Relaxed structures from a DFT study of Ga on Hf's site in HfZrO4 (P21)

They can include metastable forms and reference structures, such as a clean host or a free molecule. Learned potentials proposed many of the starting structures, and made any amorphous part.

A periodic cell (GaHf15O64Zr16, charge +1), relaxed in HSE06:
96
Lattice="-0.0046 0 10.5321 10.0993 0 5.2652 -0.0023 10.1551 5.266" pbc="T T T"
O 2.396 0.885 1.724
Zr 1.139 2.602 2.44
O 2.837 3.303 3.353
O 0.179 1.28 3.787
O 5.27 1.255 3.837
O 0.173 6.371 3.837
O 0.176 3.827 4.036
O 2.824 0.771 4.434
O 2.831 5.851 4.532
O 7.925 0.721 4.55
Hf 3.862 2.541 5.067
Hf 1.195 0.001 5.42
Hf 1.175 5.078 5.431
O 7.235 3.238 5.976
O 2.212 3.294 5.977
O 2.153 8.33 6.002
O 4.871 1.235 6.403
O 9.989 1.205 6.431
O 4.863 6.324 6.448
O 4.868 3.774 6.693
O 2.209 0.748 7.245
O 7.199 0.707 7.196
O 2.18 5.784 7.189
O 7.225 5.794 7.162
Zr 6.223 2.515 7.725
Zr 1.166 2.562 7.732
Zr 1.205 7.601 7.737
Zr 6.26 7.583 7.71
Zr 8.917 0.008 8.054
Zr 3.864 5.047 8.051
Zr 8.908 5.095 8.052
Zr 3.996 10.117 8.089
O 7.904 3.273 8.592
O 7.936 8.319 8.593
O 2.88 8.377 8.615
O 2.85 3.223 8.689
O 0.09 1.344 8.986
O 4.955 1.239 9.111
O 5.222 6.327 9.088
O 0.166 6.363 9.119
O 0.188 3.841 9.335
O 5.243 3.795 9.337
O 0.188 8.91 9.339
O 5.259 8.872 9.307
O 7.845 0.788 9.775
O 2.842 5.841 9.794
O 7.905 5.811 9.799
Hf 8.915 2.547 10.34
Hf 3.875 7.584 10.34
Hf 8.907 7.595 10.357
Hf 3.888 2.631 10.454
Hf 1.167 5.117 10.697
Hf 6.24 5.077 10.69
Hf 6.276 10.14 10.678
O 2.479 0.828 10.809
O 7.252 3.287 11.24
O 7.245 8.334 11.236
O 2.228 3.43 11.314
O 2.261 8.425 11.275
O 4.917 1.28 11.723
O 9.943 1.267 11.656
O 4.874 6.335 11.714
O 9.918 6.335 11.732
O 4.879 3.809 11.947
O 9.91 3.808 11.932
O 4.912 8.842 11.912
O 9.882 8.843 11.974
O 7.242 0.736 12.431
O 7.235 5.793 12.442
O 2.19 5.903 12.439
Zr 6.268 2.547 12.993
Zr 1.185 7.65 13.02
Zr 6.266 7.577 13.013
Zr 3.921 10.058 13.162
Zr 8.925 0.018 13.297
Zr 3.838 5.089 13.319
Zr 8.927 5.078 13.332
O 7.919 3.284 13.892
O 2.84 8.445 13.933
O 7.929 8.354 13.88
O 5.201 6.336 14.36
O 5.211 3.8 14.584
O 0.157 8.94 14.626
O 5.236 8.877 14.565
O 7.881 5.84 15.072
Hf 8.956 2.5 15.607
Hf 3.841 7.615 15.633
Hf 8.923 7.617 15.622
Hf 6.226 5.044 15.949
Hf 6.221 10.139 15.946
Ga 0.913 9.879 16.04
O 7.253 8.377 16.504
O 9.904 6.36 17.007
O 9.898 3.803 17.199
O 4.876 8.868 17.196
O 9.951 8.891 17.219

A periodic cell (GaHf15O64Zr16, net moment 1 μB), relaxed in HSE06:
96
Lattice="-0.0046 0 10.5321 10.0993 0 5.2652 -0.0023 10.1551 5.266" pbc="T T T"
O 2.214 0.693 1.843
Zr 1.186 2.503 2.404
O 2.865 3.246 3.319
O 0.159 1.275 3.785
O 5.211 1.269 3.815
O 0.188 6.392 3.865
O 0.183 3.826 4.047
O 2.836 0.746 4.547
O 7.869 0.753 4.539
O 2.861 5.8 4.56
Hf 3.861 2.539 5.077
Hf 1.167 5.077 5.431
O 2.191 3.281 5.959
O 7.237 3.26 5.97
O 2.196 8.309 5.994
O 9.959 1.209 6.386
O 4.859 1.254 6.437
O 4.873 6.335 6.471
O 4.869 3.796 6.689
O 7.215 0.729 7.184
O 2.172 5.774 7.199
O 7.233 5.804 7.184
O 2.182 0.724 7.275
Zr 6.227 2.53 7.721
Zr 1.157 2.571 7.726
Zr 6.252 7.614 7.742
Zr 1.194 7.596 7.756
Zr 8.915 0.004 8.041
Zr 3.866 10.146 8.047
Zr 3.871 5.068 8.059
Zr 8.929 5.093 8.069
O 2.871 3.237 8.631
O 7.904 3.285 8.598
O 2.87 8.34 8.628
O 7.949 8.336 8.624
O 0.017 1.407 8.943
O 5.107 1.263 9.1
O 5.229 6.342 9.107
O 0.173 6.368 9.14
O 5.238 3.818 9.334
O 0.188 3.854 9.329
O 5.237 8.879 9.332
O 0.18 8.903 9.355
O 7.867 0.771 9.792
O 2.852 5.821 9.819
O 7.919 5.832 9.819
O 2.605 0.735 9.892
Hf 8.918 2.548 10.333
Hf 3.886 2.609 10.386
Hf 3.874 7.6 10.361
Hf 8.952 7.653 10.38
Hf 6.223 0.002 10.697
Hf 1.165 5.099 10.716
Hf 6.251 5.089 10.695
Hf 1.175 10.148 10.698
Hf 6.23 10.152 10.68
O 2.215 3.339 11.248
O 7.242 3.285 11.232
O 2.218 8.38 11.267
O 7.256 8.368 11.255
O 9.942 1.276 11.648
O 4.838 1.266 11.69
O 4.871 6.345 11.729
O 9.913 6.343 11.747
O 4.872 3.811 11.941
O 9.9 3.818 11.939
O 9.921 8.848 12.003
O 4.885 8.874 11.953
O 7.224 0.751 12.435
O 2.172 5.841 12.462
O 7.229 5.809 12.45
Zr 6.241 2.549 12.999
Zr 6.248 7.602 13.011
Zr 1.188 7.657 13.041
Zr 8.921 0.024 13.326
Zr 3.848 5.079 13.326
Zr 8.919 5.093 13.342
Zr 3.89 10.1 13.271
O 7.885 3.318 13.886
O 2.897 8.329 13.884
O 7.917 8.352 13.895
O 5.221 6.34 14.374
O 5.214 3.811 14.592
O 5.229 8.889 14.602
O 0.209 9.004 14.686
O 7.894 5.847 15.091
Hf 8.951 2.509 15.609
Hf 3.869 7.596 15.639
Hf 8.921 7.625 15.646
Hf 6.235 5.054 15.964
Ga 1.133 9.949 16.155
O 7.255 8.386 16.527
O 9.906 6.36 17.025
O 9.915 3.792 17.208
O 4.877 8.878 17.225
O 9.938 8.896 17.245

A periodic cell (GaHf15O64Zr16, charge -1), relaxed in HSE06:
96
Lattice="-0.0046 0 10.5321 10.0993 0 5.2652 -0.0023 10.1551 5.266" pbc="T T T"
O 2.192 0.699 1.909
Zr 1.184 2.505 2.408
Zr 3.861 0 2.78
O 2.866 3.244 3.32
O 0.158 1.28 3.792
O 5.211 1.271 3.835
O 0.186 6.396 3.87
O 0.18 3.829 4.051
O 2.851 0.739 4.548
O 7.859 0.744 4.544
O 2.865 5.794 4.567
Hf 3.855 2.535 5.088
Hf 1.179 0.004 5.417
Hf 6.214 0.006 5.44
Hf 1.173 5.079 5.438
O 2.182 3.282 5.952
O 7.233 3.264 5.97
O 2.213 8.304 5.996
O 9.976 1.222 6.379
O 4.848 1.273 6.468
O 4.874 6.341 6.478
O 4.868 3.807 6.693
O 2.157 0.724 7.178
O 7.228 0.739 7.181
O 2.166 5.777 7.205
O 7.226 5.8 7.193
Zr 1.159 2.546 7.724
Zr 6.224 2.537 7.732
Zr 1.193 7.616 7.742
Zr 6.252 7.617 7.749
Zr 8.935 0.003 8.013
Zr 3.863 5.069 8.076
Zr 8.922 5.099 8.079
O 2.862 3.255 8.602
O 7.904 3.287 8.602
O 2.879 8.341 8.627
O 7.96 8.328 8.621
O 0.003 1.407 8.94
O 5.178 1.257 9.108
O 5.228 6.342 9.119
O 0.17 6.37 9.131
O 5.211 3.796 9.342
O 0.18 3.852 9.334
O 0.181 8.9 9.331
O 5.248 8.879 9.335
O 2.752 0.713 9.83
O 7.884 0.753 9.791
O 2.846 5.828 9.828
O 7.915 5.829 9.831
Hf 8.914 2.542 10.336
Hf 3.817 2.496 10.361
Hf 3.871 7.619 10.374
Hf 8.965 7.676 10.384
Hf 6.23 0.005 10.695
Hf 1.162 5.098 10.714
Hf 6.234 5.07 10.698
O 2.195 3.321 11.237
O 7.24 3.277 11.234
O 2.193 8.362 11.254
O 7.254 8.375 11.256
O 9.919 1.27 11.647
O 4.861 1.265 11.722
O 4.861 6.345 11.734
O 9.91 6.348 11.746
O 9.902 3.814 11.945
O 4.872 3.806 11.959
O 4.862 8.887 11.963
O 9.94 8.861 11.975
O 7.225 0.743 12.44
O 2.161 5.824 12.471
O 7.217 5.809 12.454
Zr 6.23 2.547 13.002
Zr 6.229 7.624 13.006
Zr 1.179 7.658 13.03
Zr 8.919 0.024 13.325
Zr 3.848 5.071 13.325
Zr 8.908 5.091 13.338
Zr 3.807 10.149 13.36
O 7.88 3.321 13.887
O 2.892 8.311 13.879
O 7.92 8.347 13.881
O 5.223 6.338 14.375
O 5.209 3.808 14.602
O 5.237 8.88 14.606
O 0.236 9.006 14.66
O 7.896 5.843 15.097
Hf 8.944 2.504 15.612
Hf 3.878 7.6 15.64
Hf 8.919 7.632 15.633
Hf 6.233 5.057 15.967
Ga 1.29 10.013 16.072
O 7.253 8.373 16.527
O 9.9 6.364 17.024
O 9.905 3.802 17.212
O 4.882 8.88 17.228
O 9.926 8.898 17.225

A periodic cell (GaHf15O64Zr16, charge -2, net moment 1 μB), relaxed in HSE06:
96
Lattice="-0.0046 0 10.5321 10.0993 0 5.2652 -0.0023 10.1551 5.266" pbc="T T T"
O 2.203 0.752 1.953
Zr 1.155 2.511 2.423
Zr 3.855 0.013 2.79
O 2.864 3.26 3.344
O 5.224 1.279 3.843
O 0.216 1.274 3.882
O 0.194 6.35 3.864
O 0.168 3.817 4.06
O 2.88 0.727 4.581
O 7.875 0.737 4.565
O 2.872 5.788 4.57
Hf 3.859 2.541 5.088
Hf 1.173 0.013 5.423
Hf 1.175 5.072 5.436
O 2.179 3.268 5.959
O 7.238 3.266 5.968
O 2.218 8.25 5.993
O 4.842 1.278 6.47
O 4.865 6.34 6.466
O 9.728 1.389 6.641
O 4.869 3.809 6.689
O 2.151 0.711 7.201
O 7.162 0.678 7.207
O 2.154 5.755 7.207
O 7.22 5.796 7.192
Zr 1.152 2.544 7.736
Zr 6.236 2.532 7.725
Zr 1.162 7.634 7.712
Zr 6.228 7.625 7.735
Zr 8.945 0.024 8.024
Zr 3.856 0.01 8.079
Zr 3.857 5.07 8.071
Zr 8.921 5.098 8.076
O 2.871 3.247 8.603
O 7.912 3.279 8.607
O 2.862 8.346 8.618
O 7.897 8.338 8.62
O 0.014 1.395 8.981
O 5.263 1.28 9.113
O 5.222 6.349 9.109
O 0.169 6.371 9.128
O 0.188 3.849 9.336
O 5.223 3.812 9.335
O 0.183 8.906 9.31
O 5.229 8.883 9.325
O 2.952 0.717 9.81
O 7.915 0.746 9.813
O 2.855 5.819 9.827
O 7.909 5.825 9.828
Hf 3.852 2.515 10.359
Hf 8.926 2.537 10.354
Hf 3.863 7.621 10.361
Hf 8.962 7.664 10.361
Hf 6.233 0.012 10.692
Hf 1.161 5.107 10.715
Hf 6.231 5.077 10.698
Hf 6.208 10.151 10.706
O 2.197 3.303 11.234
O 7.243 3.279 11.232
O 7.233 8.348 11.23
O 2.179 8.353 11.239
O 4.878 1.277 11.732
O 9.92 1.279 11.694
O 4.859 6.343 11.723
O 9.909 6.337 11.732
O 4.856 8.878 11.938
O 4.883 3.812 11.966
O 9.904 3.813 11.95
O 9.872 8.842 11.972
O 7.227 0.737 12.441
O 2.168 5.814 12.464
O 7.22 5.799 12.455
Zr 6.237 2.544 13.003
Zr 6.231 7.626 12.987
Zr 1.155 7.663 13.006
Zr 8.931 0.012 13.332
Zr 3.847 5.068 13.325
Zr 8.911 5.089 13.344
O 7.885 3.315 13.887
O 2.889 8.318 13.871
O 7.902 8.322 13.884
O 5.228 6.341 14.368
O 0.172 8.88 14.508
O 5.218 3.812 14.605
O 5.246 8.89 14.585
O 7.903 5.829 15.104
Hf 8.947 2.504 15.635
Hf 3.888 7.602 15.615
Hf 8.917 7.646 15.615
Hf 6.232 5.062 15.966
Ga 1.397 10.012 15.968
O 7.231 8.359 16.509
O 9.899 6.39 17.017
O 9.934 3.873 17.205
O 4.864 8.891 17.208
O 9.899 8.914 17.169

A periodic cell (GaHf15O64Zr16, charge -3), relaxed in HSE06:
96
Lattice="-0.0046 0 10.5321 10.0993 0 5.2652 -0.0023 10.1551 5.266" pbc="T T T"
O 2.271 0.848 2.056
Zr 1.162 2.516 2.438
Zr 3.859 0.018 2.805
O 2.867 3.284 3.367
O 0.239 1.266 3.896
O 5.235 1.286 3.857
O 0.2 6.315 3.873
O 0.172 3.804 4.066
O 2.913 0.714 4.635
O 7.874 0.725 4.575
O 2.886 5.759 4.577
Hf 3.865 2.542 5.096
Hf 1.18 0.008 5.42
Hf 1.18 5.067 5.444
O 2.171 3.238 5.958
O 7.241 3.264 5.962
O 2.219 8.052 6.044
O 4.848 1.283 6.488
O 4.849 6.331 6.474
O 9.671 1.43 6.7
O 4.869 3.806 6.686
O 7.153 0.648 7.212
O 2.139 0.694 7.227
O 7.21 5.783 7.201
O 2.114 5.664 7.251
Zr 1.161 2.54 7.735
Zr 6.252 2.533 7.723
Zr 1.153 7.619 7.693
Zr 6.203 7.626 7.733
Zr 8.951 0.014 8.031
Zr 3.879 0.031 8.093
Zr 3.85 5.065 8.077
Zr 8.923 5.086 8.076
O 2.884 3.248 8.601
O 7.924 3.269 8.605
O 7.827 8.339 8.634
O 2.849 8.356 8.635
O 5.363 1.299 9.125
O 0.159 6.361 9.14
O 5.216 6.357 9.12
O 0.196 3.837 9.338
O 5.239 3.83 9.328
O 0.183 8.9 9.306
O 5.217 8.885 9.328
O 7.944 0.718 9.829
O 3.086 0.787 9.776
O 2.857 5.821 9.834
O 7.907 5.815 9.828
Hf 3.879 2.536 10.36
Hf 8.933 2.522 10.357
Hf 3.853 7.629 10.363
Hf 8.948 7.646 10.365
Hf 6.231 0.016 10.685
Hf 1.16 5.109 10.717
Hf 6.231 5.084 10.707
Hf 6.211 10.141 10.712
O 2.212 3.317 11.239
O 7.248 3.278 11.231
O 2.166 8.336 11.249
O 7.203 8.319 11.227
O 4.901 1.291 11.742
O 9.927 1.267 11.687
O 4.851 6.343 11.732
O 9.891 6.298 11.734
O 4.845 8.873 11.932
O 4.899 3.822 11.975
O 9.897 3.791 11.95
O 9.788 8.776 12.006
O 7.221 0.735 12.441
O 2.162 5.808 12.472
O 7.217 5.796 12.464
Zr 6.24 2.545 13.006
Zr 6.22 7.63 12.991
Zr 1.143 7.659 13.007
Zr 3.843 5.069 13.334
Zr 8.913 5.081 13.346
O 7.886 3.316 13.89
O 2.867 8.333 13.888
O 7.879 8.312 13.903
O 10.062 1.407 14.202
O 5.227 6.342 14.377
O 0.072 8.802 14.415
O 5.229 3.812 14.603
O 5.244 8.898 14.575
O 7.902 5.815 15.11
Hf 8.944 2.492 15.635
Hf 3.863 7.6 15.614
Hf 8.911 7.647 15.61
Ga 1.298 10.136 15.892
Hf 6.228 5.065 15.969
O 7.219 8.349 16.514
O 9.887 6.391 17.028
O 9.884 8.912 17.135
O 9.94 3.887 17.199
O 4.848 8.897 17.197
Zr 8.912 10.142 18.579

A periodic cell (GaHf15O64Zr16, charge +1), relaxed in DD-RSH-CAM:
96
Lattice="-0.0046 0 10.5321 10.0993 0 5.2652 -0.0023 10.1551 5.266" pbc="T T T"
O 2.407 0.907 1.728
Zr 1.14 2.592 2.447
O 2.815 3.324 3.369
O 5.252 1.246 3.816
O 0.156 1.276 3.767
O 0.156 6.368 3.816
O 0.164 3.821 4.047
O 2.808 0.786 4.425
O 7.904 0.742 4.532
O 2.809 5.874 4.513
Hf 3.857 2.529 5.067
Hf 1.181 5.067 5.427
O 2.232 3.314 5.993
O 7.249 3.253 5.989
O 2.168 8.352 6.023
O 4.883 1.226 6.387
O 9.997 1.187 6.414
O 4.878 6.317 6.425
O 4.883 3.767 6.711
O 7.244 5.813 7.146
O 7.218 0.726 7.179
O 2.227 0.768 7.234
O 2.2 5.803 7.173
Zr 6.227 2.506 7.728
Zr 1.17 2.553 7.731
Zr 1.211 7.584 7.744
Zr 6.264 7.571 7.714
Zr 3.86 5.035 8.046
Zr 8.904 5.085 8.046
Zr 3.987 10.099 8.085
O 7.884 3.295 8.606
O 7.916 8.342 8.61
O 2.861 8.392 8.629
O 2.834 3.241 8.703
O 0.063 1.355 8.958
O 4.938 1.242 9.084
O 5.204 6.323 9.065
O 0.149 6.355 9.099
O 0.173 3.838 9.348
O 5.24 8.867 9.321
O 5.229 3.794 9.352
O 0.172 8.903 9.361
O 7.824 0.805 9.759
O 7.887 5.832 9.778
O 2.822 5.857 9.777
Hf 8.911 2.535 10.34
Hf 3.871 7.573 10.344
Hf 8.908 7.588 10.359
Hf 3.89 2.622 10.46
Hf 1.171 5.104 10.692
Hf 6.249 5.065 10.684
Hf 1.198 10.142 10.683
Hf 6.28 10.129 10.675
O 2.469 0.839 10.824
O 7.268 3.303 11.254
O 2.244 3.444 11.331
O 2.285 8.446 11.292
O 7.268 8.353 11.252
O 9.96 1.261 11.636
O 4.934 1.268 11.705
O 4.891 6.323 11.692
O 9.935 6.328 11.713
O 9.925 3.803 11.947
O 4.931 8.831 11.927
O 4.888 3.795 11.961
O 9.899 8.83 12.002
O 7.266 0.757 12.417
O 7.257 5.815 12.423
O 2.211 5.922 12.423
Zr 6.272 2.531 12.995
Zr 1.195 7.639 13.029
Zr 6.27 7.565 13.016
Zr 3.92 10.046 13.151
Zr 8.924 0.006 13.298
Zr 3.832 5.077 13.311
Zr 8.922 5.066 13.325
Zr 8.907 10.151 13.316
O 7.898 3.305 13.903
O 7.907 8.372 13.897
O 2.829 8.46 13.942
O 5.184 6.33 14.334
O 5.195 3.793 14.598
O 5.224 8.873 14.581
O 0.146 8.942 14.654
O 7.862 5.857 15.053
Hf 8.951 2.488 15.607
Hf 3.838 7.608 15.633
Hf 8.918 7.604 15.624
Hf 6.23 5.031 15.945
Hf 6.228 10.124 15.947
Ga 0.924 9.858 16.071
O 7.272 8.391 16.523
O 9.918 6.35 16.989
O 9.913 3.792 17.216
O 4.892 8.859 17.214
O 9.973 8.884 17.246

A periodic cell (GaHf15O64Zr16, net moment 1 μB), relaxed in DD-RSH-CAM:
96
Lattice="-0.0046 0 10.5321 10.0993 0 5.2652 -0.0023 10.1551 5.266" pbc="T T T"
O 2.215 0.704 1.863
Zr 1.193 2.486 2.41
O 2.845 3.267 3.332
O 0.133 1.273 3.761
O 5.192 1.261 3.789
O 0.172 6.388 3.843
O 0.157 3.829 4.069
O 2.818 0.761 4.536
O 7.849 0.774 4.521
O 2.84 5.819 4.54
Hf 3.856 2.523 5.074
Hf 1.171 5.064 5.429
O 2.212 3.302 5.975
O 7.256 3.28 5.986
O 2.217 8.337 6.014
O 4.877 1.247 6.415
O 9.979 1.198 6.362
O 4.891 6.329 6.45
O 4.887 3.786 6.711
O 7.237 0.749 7.169
O 2.193 5.8 7.184
O 7.255 5.828 7.167
O 2.199 0.747 7.258
Zr 6.238 2.515 7.722
Zr 1.161 2.562 7.721
Zr 6.258 7.602 7.746
Zr 1.201 7.582 7.764
Zr 3.857 10.13 8.048
Zr 3.867 5.058 8.05
Zr 8.925 5.083 8.062
O 2.853 3.258 8.643
O 7.884 3.31 8.612
O 2.851 8.362 8.646
O 7.926 8.364 8.642
O -0.003 1.412 8.918
O 5.087 1.265 9.072
O 5.211 6.337 9.084
O 0.155 6.36 9.117
O 5.223 3.817 9.348
O 0.17 3.852 9.346
O 0.158 8.896 9.382
O 5.226 8.867 9.353
O 7.842 0.791 9.771
O 2.836 5.836 9.801
O 7.903 5.853 9.801
O 2.598 0.726 9.885
Hf 8.912 2.535 10.335
Hf 3.89 2.605 10.384
Hf 3.869 7.589 10.365
Hf 8.948 7.645 10.382
Hf 1.173 5.084 10.712
Hf 6.261 5.078 10.692
Hf 1.182 10.133 10.696
Hf 6.237 10.137 10.679
O 7.258 3.303 11.247
O 2.23 3.346 11.264
O 2.242 8.404 11.288
O 7.277 8.387 11.274
O 9.961 1.269 11.628
O 4.849 1.254 11.667
O 4.892 6.337 11.708
O 9.935 6.34 11.728
O 4.884 3.797 11.956
O 9.916 3.813 11.958
O 9.941 8.839 12.03
O 4.903 8.865 11.974
O 7.242 0.773 12.421
O 7.25 5.834 12.434
O 2.197 5.859 12.446
Zr 6.247 2.537 13.004
Zr 1.2 7.639 13.042
Zr 6.254 7.59 13.017
Zr 8.915 0.014 13.325
Zr 3.846 5.065 13.322
Zr 8.915 5.079 13.335
Zr 3.883 10.087 13.262
Zr 8.904 10.144 13.307
O 7.865 3.34 13.897
O 2.883 8.342 13.894
O 7.895 8.373 13.912
O 5.203 6.335 14.35
O 5.197 3.804 14.611
O 5.212 8.886 14.622
O 0.186 9.003 14.71
O 7.875 5.864 15.071
Hf 8.945 2.498 15.606
Hf 3.862 7.585 15.639
Hf 8.914 7.609 15.649
Hf 6.242 5.043 15.961
Hf 6.228 10.142 15.963
Ga 1.126 9.933 16.176
O 7.272 8.401 16.546
O 9.923 6.347 17.005
O 9.934 3.779 17.225
O 4.893 8.871 17.247
O 9.958 8.887 17.275

A periodic cell (GaHf15O64Zr16, charge -1), relaxed in DD-RSH-CAM:
96
Lattice="-0.0046 0 10.5321 10.0993 0 5.2652 -0.0023 10.1551 5.266" pbc="T T T"
O 2.219 0.72 1.891
Zr 1.19 2.489 2.408
O 2.844 3.266 3.336
O 0.135 1.273 3.759
O 5.195 1.263 3.809
O 0.169 6.394 3.847
O 0.155 3.828 4.077
O 2.83 0.758 4.529
O 7.842 0.763 4.528
O 2.842 5.814 4.552
Hf 3.854 2.522 5.088
Hf 1.174 5.066 5.438
O 2.204 3.303 5.968
O 7.253 3.284 5.989
O 2.228 8.345 6.01
O 10.008 1.208 6.344
O 4.87 1.267 6.442
O 4.894 6.335 6.457
O 4.885 3.802 6.718
O 2.179 0.748 7.161
O 7.254 0.765 7.164
O 2.194 5.806 7.186
O 7.25 5.823 7.178
Zr 1.163 2.536 7.72
Zr 6.225 2.525 7.733
Zr 1.195 7.603 7.745
Zr 6.258 7.602 7.755
Zr 3.86 10.138 8.045
Zr 3.861 5.053 8.076
Zr 8.918 5.086 8.079
O 2.839 3.273 8.618
O 7.877 3.312 8.62
O 2.855 8.365 8.643
O 7.94 8.354 8.643
O 5.155 1.246 9.082
O 5.212 6.332 9.094
O 0.152 6.362 9.109
O 0.159 3.846 9.358
O 5.193 3.786 9.364
O 0.161 8.893 9.353
O 5.231 8.869 9.358
O 2.724 0.721 9.818
O 7.862 0.775 9.774
O 2.826 5.845 9.812
O 7.896 5.852 9.815
Hf 8.907 2.531 10.337
Hf 3.81 2.477 10.358
Hf 3.869 7.602 10.376
Hf 8.965 7.667 10.388
Hf 1.166 5.083 10.711
Hf 6.238 5.058 10.697
Hf 1.183 10.14 10.681
Hf 6.216 10.147 10.706
O 2.215 3.332 11.253
O 7.261 3.298 11.251
O 2.214 8.38 11.269
O 7.276 8.398 11.277
O 9.943 1.264 11.62
O 4.877 1.255 11.699
O 4.88 6.338 11.711
O 9.931 6.342 11.726
O 4.892 3.799 11.987
O 9.92 3.808 11.969
O 9.953 8.85 11.999
O 4.88 8.879 11.986
O 7.246 0.768 12.422
O 7.239 5.831 12.442
O 2.185 5.842 12.454
Zr 6.234 2.536 13.005
Zr 1.187 7.641 13.03
Zr 6.231 7.607 13.009
Zr 8.911 0.01 13.32
Zr 3.849 5.058 13.323
Zr 8.904 5.077 13.336
Zr 8.925 10.138 13.275
Zr 3.8 10.13 13.355
O 7.858 3.341 13.901
O 2.876 8.324 13.891
O 7.893 8.371 13.9
O 10.07 1.417 14.171
O 5.205 6.332 14.353
O 5.192 3.802 14.627
O 5.215 8.872 14.632
O 0.223 9.011 14.688
O 7.876 5.862 15.081
Hf 8.938 2.491 15.614
Hf 3.87 7.585 15.643
Hf 8.914 7.616 15.635
Hf 6.239 5.044 15.966
Hf 6.235 10.143 15.961
Ga 1.297 10.005 16.075
O 7.273 8.39 16.545
O 9.917 6.352 17.004
O 9.924 3.789 17.238
O 4.902 8.87 17.253
O 9.945 8.889 17.252

A periodic cell (GaHf15O64Zr16, charge -2, net moment 1 μB), relaxed in DD-RSH-CAM:
96
Lattice="-0.0046 0 10.5321 10.0993 0 5.2652 -0.0023 10.1551 5.266" pbc="T T T"
O 2.235 0.787 1.94
Zr 1.156 2.5 2.433
Zr 3.855 0.001 2.787
O 2.842 3.287 3.361
O 5.21 1.271 3.821
O 0.179 6.333 3.841
O 0.213 1.26 3.868
O 0.15 3.809 4.084
O 2.869 0.741 4.567
O 7.86 0.747 4.553
O 2.855 5.81 4.557
Hf 3.855 2.53 5.091
Hf 1.178 0.004 5.415
Hf 1.181 5.062 5.433
O 2.197 3.284 5.977
O 7.257 3.28 5.982
O 2.237 8.283 6.008
O 4.883 6.335 6.443
O 4.856 1.27 6.451
O 9.722 1.396 6.649
O 4.887 3.799 6.715
O 2.166 0.732 7.192
O 7.172 0.692 7.198
O 2.175 5.781 7.194
O 7.239 5.817 7.181
Zr 1.159 2.533 7.739
Zr 6.244 2.518 7.732
Zr 1.162 7.623 7.716
Zr 6.23 7.612 7.741
Zr 8.944 0.022 8.016
Zr 3.853 -0.001 8.069
Zr 3.852 5.058 8.066
Zr 8.918 5.083 8.071
O 2.853 3.266 8.619
O 7.894 3.297 8.617
O 2.84 8.368 8.627
O 7.872 8.362 8.632
O 5.25 1.27 9.091
O 5.205 6.339 9.085
O 0.151 6.364 9.104
O 0.168 8.898 9.321
O 5.21 8.876 9.345
O 0.166 3.844 9.359
O 5.204 3.806 9.36
O 2.947 0.719 9.793
O 7.9 0.762 9.798
O 2.837 5.832 9.812
O 7.893 5.843 9.814
Hf 3.847 2.501 10.361
Hf 8.92 2.524 10.357
Hf 3.855 7.608 10.362
Hf 8.957 7.653 10.362
Hf 6.237 0 10.687
Hf 1.163 5.092 10.716
Hf 6.237 5.066 10.697
Hf 6.217 10.134 10.708
O 7.262 3.296 11.25
O 7.246 8.358 11.244
O 2.214 3.313 11.251
O 2.195 8.369 11.255
O 4.897 1.274 11.711
O 9.938 1.276 11.673
O 4.876 6.339 11.7
O 9.93 6.329 11.709
O 4.9 3.808 11.993
O 9.922 3.804 11.975
O 9.87 8.819 11.993
O 4.871 8.868 11.959
O 7.247 0.759 12.428
O 7.238 5.82 12.445
O 2.187 5.834 12.451
Zr 6.24 2.537 13.01
Zr 6.239 7.617 12.993
Zr 1.154 7.656 13.011
Zr 3.84 5.059 13.323
Zr 8.907 5.078 13.339
O 7.862 3.339 13.898
O 2.874 8.335 13.879
O 7.878 8.351 13.9
O 10.074 1.404 14.21
O 5.212 6.335 14.344
O 0.158 8.862 14.507
O 5.201 3.807 14.628
O 5.228 8.883 14.604
O 7.883 5.846 15.087
Hf 8.936 2.486 15.633
Hf 3.885 7.588 15.613
Hf 8.91 7.635 15.613
Hf 6.238 5.049 15.966
Ga 1.441 9.99 15.965
O 7.249 8.378 16.526
O 9.917 6.389 16.997
O 9.96 3.874 17.232
O 4.883 8.883 17.23
O 9.912 8.91 17.179
Zr 8.92 10.15 18.589
